Relaxed point defects in Cu2ZnIn2S5 (Cm)

Each is one defect in a periodic cell, named by the atoms that it adds and removes. Nearby atoms may have rearranged, and its site needn't be the most stable one. Unless it was free, the lattice is the bulk crystal's, which may come from another functional.

One S vacancy (Cu12In12S29Zn6), relaxed in r2SCAN:
59
Lattice="-2.9608 0 10.5461 10.1314 -5.8651 0.0004 14.3412 0 21.0929" pbc="T T T"
Zn 7.524 -3.945 2.24
S 8.859 -3.915 4.108
In 4.932 -1.969 4.283
S 2.59 -1.915 5.119
S 6.497 -1.947 6.196
Cu 2.186 0 6.361
S -0.037 0 6.975
Zn 6.132 -3.952 7.402
S 3.774 0 8.084
In 9.681 -3.926 8.481
S 7.382 -3.913 9.342
In 3.412 -1.934 9.637
S 11.221 -3.913 10.46
S 1.089 -1.953 10.46
Cu 7.135 -1.961 10.561
S 5.008 -1.978 11.51
Cu 10.88 -1.969 11.673
Cu 0.797 0 11.659
S 8.677 -1.932 12.29
S -1.424 0 12.273
Zn 4.783 0 12.785
S 2.407 0 13.353
In 8.164 -3.899 13.7
In 8.583 0 13.943
S 6.145 0 14.649
In 12.103 -3.896 14.83
S 9.761 -3.95 15.666
Cu 15.792 -3.942 15.79
Cu 5.661 -1.923 15.79
S 13.667 -3.918 16.743
Cu 9.344 -2.407 17.213
S 17.328 -3.913 17.559
S 7.196 -1.952 17.558
Zn 13.302 -1.913 17.949
Zn 3.141 0 18.008
S 10.983 -1.961 18.66
In 6.728 0 19.048
S 14.552 -1.952 19.888
S 4.427 0 19.913
In 10.582 -3.931 20.184
In 10.554 0 20.173
S 8.25 0 21.03
Cu 14.305 -3.904 21.108
Cu 14.313 0 21.097
S 12.175 0 22.029
S 12.179 -3.887 22.057
Cu 18.05 -3.896 22.22
S 15.848 -3.933 22.836
Zn 11.734 -1.92 23.332
S 19.577 -3.963 23.947
S 9.446 -1.902 23.947
In 15.334 -1.966 24.246
S 13.068 -1.95 25.201
In 8.465 0 25.463
Cu 12.667 0 26.371
S 10.467 0 27.153
Cu 16.515 -3.458 27.759
S 18.154 -3.904 29.207
In 13.89 -1.939 29.573
